Relaxed structures from a DFT study of C at the coincidence interface of Ir(111) with TiN(001)

They can include metastable forms and reference structures, such as a clean host or a free molecule. Learned potentials proposed many of the starting structures, and made any amorphous part.

A slab (Ir96N44Ti44), relaxed in r2SCAN with the first 38 atoms held:
184
Lattice="-2.7187 9.4178 0 -10.8748 0 0 0 0 32.82" pbc="T T F"
N -5.937 3.401 12.62
N -4.242 0.839 12.66
N -7.629 5.966 12.664
N -11.836 6.86 12.755
N -9.361 8.602 12.848
N -13.565 9.404 12.761
Ti -6.284 1.342 12.916
N -8.371 1.734 12.872
Ti -3.92 2.897 12.92
Ti -7.946 3.894 12.921
N -10.057 4.355 12.94
N -3.48 5.051 12.913
Ti -5.589 5.459 12.915
N -5.197 7.61 12.901
Ti -2.211 0.412 13.002
Ti -10.405 1.964 12.961
N -1.811 2.458 12.957
Ti -12.258 4.905 12.988
Ti -9.641 6.406 12.987
Ti -3.129 7.415 12.988
Ti -7.311 8.134 12.992
Ti -11.398 8.884 12.959
Ir -7.953 2.192 15.015
Ir -2.466 2.212 15.036
Ir -3.888 4.589 14.987
Ir -5.247 6.966 15.037
Ir -9.377 4.56 15.053
Ir -9.305 9.245 15.056
Ir -5.199 2.216 15.267
Ir -6.604 4.586 15.267
Ir -10.712 6.916 15.329
Ir -7.972 6.931 15.275
Ir -6.56 9.273 15.293
Ir -3.856 9.263 15.343
Ir -10.679 2.202 15.418
Ir -12.03 4.558 15.425
Ir -2.5 6.92 15.391
Ir -12.048 9.262 15.391
N -2.087 0.415 6.531
N -6.296 1.271 6.502
N -10.503 2.131 6.55
N -3.811 2.981 6.518
N -8.035 3.839 6.513
N -5.548 5.547 6.51
N -9.761 6.403 6.524
N -3.08 7.259 6.537
N -7.28 8.116 6.507
N -11.49 8.978 6.528
Ti -5.921 3.411 6.643
N -12.224 4.69 6.553
Ti -4.182 0.846 6.652
Ti -8.407 1.704 6.687
Ti -1.714 2.558 6.712
Ti -10.137 4.264 6.707
Ti -3.439 5.115 6.699
Ti -7.663 5.971 6.651
Ti -11.859 6.831 6.688
Ti -5.176 7.681 6.683
Ti -9.388 8.551 6.672
Ti -13.588 9.408 6.689
N -4.193 0.84 8.61
Ti -6.3 1.263 8.639
N -5.923 3.409 8.592
Ti -8.03 3.842 8.65
Ti -5.545 5.555 8.647
N -7.653 5.977 8.611
N -11.857 6.835 8.649
Ti -7.281 8.116 8.64
N -9.383 8.544 8.645
Ti -2.094 0.406 8.67
N -8.401 1.697 8.659
Ti -10.503 2.128 8.706
N -1.72 2.551 8.704
Ti -3.815 2.979 8.655
N -10.131 4.268 8.693
Ti -12.227 4.691 8.709
N -3.447 5.122 8.682
Ti -9.753 6.413 8.663
Ti -3.084 7.263 8.683
N -5.182 7.692 8.663
Ti -11.485 8.975 8.674
N -13.586 9.402 8.651
Ti -4.19 0.824 10.709
Ti -8.389 1.711 10.732
Ti -5.923 3.41 10.676
Ti -7.658 5.993 10.711
Ti -11.843 6.849 10.745
Ti -9.367 8.563 10.72
Ti -2.725 9.399 10.75
N -2.1 0.4 10.815
N -6.307 1.268 10.757
N -10.501 2.133 10.847
Ti -1.731 2.544 10.841
N -3.815 2.977 10.778
N -8.037 3.837 10.771
Ti -10.125 4.277 10.811
Ti -3.45 5.105 10.776
N -5.542 5.547 10.769
N -9.746 6.417 10.8
N -3.092 7.261 10.82
Ti -5.193 7.665 10.751
N -7.282 8.115 10.782
N -11.47 8.981 10.799
N -12.223 4.689 10.859
Ir -6.645 1.391 17.389
Ir -8.014 3.749 17.401
Ir -5.254 3.78 17.437
Ir -3.897 1.443 17.46
Ir -1.194 1.411 17.539
Ir -2.563 3.76 17.489
Ir -9.366 6.104 17.484
Ir -6.613 6.12 17.452
Ir -3.926 6.13 17.463
Ir -10.704 8.485 17.534
Ir -7.993 8.465 17.47
Ir -5.26 8.494 17.497
Ir -9.338 1.423 17.555
Ir -10.691 3.767 17.575
Ir -12.055 6.107 17.589
Ir -2.541 8.459 17.58
Ir -10.7 0.63 19.729
Ir -7.97 0.632 19.715
Ir -5.268 0.632 19.658
Ir -2.562 0.631 19.71
Ir -9.325 2.985 19.738
Ir -6.625 2.979 19.653
Ir -3.922 2.985 19.695
Ir -1.198 2.981 19.718
Ir -10.686 5.336 19.75
Ir -7.977 5.331 19.666
Ir -5.274 5.334 19.681
Ir -2.568 5.332 19.715
Ir -12.051 7.69 19.743
Ir -9.333 7.692 19.702
Ir -6.627 7.694 19.677
Ir -3.926 7.686 19.716
Ir -10.704 2.205 21.941
Ir -7.976 2.201 21.934
Ir -5.271 2.202 21.923
Ir -2.553 2.199 21.926
Ir -6.623 4.549 21.927
Ir -12.066 4.556 21.942
Ir -9.335 4.554 21.941
Ir -3.914 4.553 21.927
Ir -10.697 6.909 21.949
Ir -7.982 6.901 21.932
Ir -5.274 6.906 21.922
Ir -2.547 6.904 21.937
Ir -12.06 9.267 21.941
Ir -9.336 9.261 21.927
Ir -6.631 9.264 21.922
Ir -3.908 9.259 21.931
Ir -9.342 1.414 24.144
Ir -6.624 1.411 24.139
Ir -3.913 1.411 24.134
Ir -1.193 1.413 24.134
Ir -10.704 3.768 24.144
Ir -7.981 3.766 24.148
Ir -5.27 3.764 24.143
Ir -2.554 3.767 24.14
Ir -12.065 6.123 24.147
Ir -9.34 6.12 24.15
Ir -6.627 6.117 24.137
Ir -3.914 6.12 24.139
Ir -10.7 8.478 24.146
Ir -7.985 8.474 24.137
Ir -5.273 8.474 24.134
Ir -2.55 8.477 24.136
Ir -10.709 0.628 26.308
Ir -7.985 0.628 26.316
Ir -5.269 0.621 26.313
Ir -2.551 0.627 26.306
Ir -9.346 2.982 26.316
Ir -6.628 2.976 26.318
Ir -3.912 2.977 26.311
Ir -1.193 2.981 26.309
Ir -10.707 5.336 26.313
Ir -7.986 5.334 26.317
Ir -5.27 5.332 26.311
Ir -2.551 5.338 26.311
Ir -12.068 7.691 26.31
Ir -9.343 7.691 26.317
Ir -6.628 7.684 26.31
Ir -3.912 7.693 26.307
